Relaxed structures: F-43m CdS(111)A on R3m Sb2TeSe2(0001)

4 cells of CdS(111)A on 4 of Sb2TeSe2(0001), with [1-10] along [1-210]; the film is strained by −0.8% and −0.8% in the plane and +0.7% along its normal. The learned potential PET-MAD placed the film on the substrate, for up to three pairs of terminations. DFT then relaxed up to 6 Å on each side of the interface, with the rest of the substrate held and the rest of the film rigid, and the same atoms of each slab alone.

The interface (28 Cd, 28 S, 24 Sb, 24 Se and 12 Te atoms), relaxed in r2SCAN+rVV10:
116
Lattice="8.227 0 0 -4.1135 7.1247 0 0 0 67.2" pbc="T T F"
Se 0.005 2.375 7.699
Se 4.119 2.375 7.699
Se -2.052 5.937 7.699
Se 2.062 5.937 7.699
Sb 0.002 -0.001 9.194
Sb 4.116 -0.001 9.194
Sb -2.054 3.562 9.194
Sb 2.059 3.562 9.194
Se 2.062 1.19 11.025
Se 6.176 1.19 11.025
Se 0.006 4.752 11.025
Se 4.119 4.752 11.025
Sb 0 2.375 12.874
Sb 4.113 2.375 12.874
Sb -2.057 5.937 12.874
Sb 2.057 5.937 12.874
Te 0 0 14.643
Te 4.114 0 14.643
Te -2.057 3.562 14.643
Te 2.057 3.562 14.643
Se 2.057 1.188 17.632
Se 6.17 1.188 17.632
Se 0 4.75 17.632
Se 4.114 4.75 17.632
Sb 0 2.375 19.138
Sb 4.113 2.375 19.138
Sb -2.057 5.937 19.138
Sb 2.057 5.937 19.138
Se 0 0 20.945
Se 4.114 0 20.945
Se -2.057 3.562 20.945
Se 2.057 3.562 20.945
Sb 2.057 1.188 22.793
Sb 6.17 1.188 22.793
Sb 0 4.75 22.793
Sb 4.114 4.75 22.793
Te 0 2.375 24.562
Te 4.113 2.375 24.562
Te -2.057 5.937 24.562
Te 2.057 5.937 24.562
Se 0 0 27.551
Se 4.114 0 27.551
Se -2.057 3.562 27.551
Se 2.057 3.562 27.551
Sb 2.057 1.188 29.057
Sb 6.17 1.188 29.057
Sb 0 4.75 29.057
Sb 4.114 4.75 29.057
Se -0.009 2.428 30.871
Se -2.02 5.914 30.864
Se 2.002 5.913 30.865
Se 4.105 2.378 30.95
Sb 8.215 0.003 32.709
Sb -2.042 3.572 32.735
Sb 2.038 3.57 32.747
Sb -0.004 7.103 32.728
Te 1.977 1.149 34.478
Te 6.21 1.16 34.476
Te 4.103 4.828 34.485
Te -0.015 4.759 34.581
S 4.096 2.338 36.596
Cd 2.186 1.226 37.977
Cd 6.009 1.231 37.978
Cd 4.101 4.547 37.969
S 4.095 7.084 38.62
Cd -0.004 4.7 38.713
S 2.055 3.514 39.139
S 6.153 3.523 39.129
S -0.017 7.081 39.129
Cd 4.103 7.067 41.33
Cd 2.045 3.504 41.641
Cd 6.159 3.504 41.634
Cd -0.012 7.066 41.634
S -0.013 2.318 42.422
S 4.101 2.318 42.422
S -2.07 5.881 42.422
S 2.044 5.881 42.422
Cd -0.013 2.318 44.956
Cd 4.101 2.318 44.956
Cd -2.07 5.881 44.956
Cd 2.044 5.881 44.956
S 2.044 1.131 45.83
S 6.157 1.131 45.83
S -0.013 4.693 45.83
S 4.101 4.693 45.83
Cd 2.044 1.131 48.364
Cd 6.157 1.131 48.364
Cd -0.013 4.693 48.364
Cd 4.101 4.693 48.364
S 2.044 3.506 49.238
S 6.157 3.506 49.238
S -0.013 7.068 49.238
S 4.1 7.068 49.238
Cd 2.044 3.506 51.772
Cd 6.157 3.506 51.772
Cd -0.013 7.068 51.772
Cd 4.101 7.068 51.772
S -0.013 2.318 52.645
S 4.101 2.318 52.645
S -2.07 5.881 52.645
S 2.044 5.881 52.645
Cd -0.018 2.335 55.182
Cd 4.098 2.32 55.168
Cd -2.057 5.872 55.182
Cd 2.026 5.872 55.183
S -0.016 4.693 56.017
S 2.03 1.125 56.05
S 6.164 1.125 56.054
S 4.099 4.708 56.055
Cd 2.418 1.347 58.539
Cd 5.777 1.351 58.546
Cd 4.094 4.265 58.545
Cd -0.015 4.694 58.577
S -2.03 3.537 59.555
S 1.995 3.529 59.556
S -0.017 7.015 59.559

The strained slab of F-43m CdS(111)A alone (28 Cd and 28 S atoms), relaxed in r2SCAN+rVV10:
56
Lattice="8.227 0 0 -4.1135 7.1247 0 0 0 38.4" pbc="T T F"
S 4.105 2.303 7.642
Cd 2.25 1.238 9.136
Cd 5.958 1.235 9.132
Cd 4.109 4.444 9.133
S 4.103 7.052 9.755
Cd -0.009 4.684 10.148
S 2.065 3.487 10.342
S 6.148 3.483 10.344
S -0.009 7.079 10.347
Cd 4.095 7.042 12.461
Cd 2.045 3.474 12.847
Cd 6.145 3.474 12.848
Cd -0.019 7.05 12.851
S -0.018 2.292 13.621
S 4.095 2.292 13.621
S -2.075 5.855 13.621
S 2.038 5.855 13.621
Cd -0.018 2.292 16.155
Cd 4.095 2.292 16.155
Cd -2.075 5.855 16.155
Cd 2.038 5.855 16.155
S 2.038 1.105 17.029
S 6.152 1.105 17.029
S -0.018 4.667 17.029
S 4.095 4.667 17.029
Cd 2.038 1.105 19.563
Cd 6.152 1.105 19.563
Cd -0.018 4.667 19.563
Cd 4.095 4.667 19.563
S 2.038 3.48 20.436
S 6.152 3.48 20.436
S -0.018 7.042 20.436
S 4.095 7.042 20.436
Cd 2.038 3.48 22.97
Cd 6.152 3.48 22.97
Cd -0.018 7.042 22.97
Cd 4.095 7.042 22.97
S -0.018 2.292 23.844
S 4.095 2.292 23.844
S -2.075 5.855 23.844
S 2.038 5.855 23.844
Cd -0.024 2.309 26.381
Cd 4.092 2.294 26.367
Cd -2.062 5.846 26.381
Cd 2.021 5.846 26.382
S 2.024 1.099 27.249
S -0.021 4.667 27.215
S 6.158 1.099 27.253
S 4.093 4.682 27.254
Cd 2.413 1.321 29.738
Cd 5.771 1.325 29.745
Cd 4.089 4.239 29.744
Cd -0.02 4.668 29.776
S 1.99 3.503 30.754
S 6.192 3.511 30.754
S -0.022 6.989 30.758
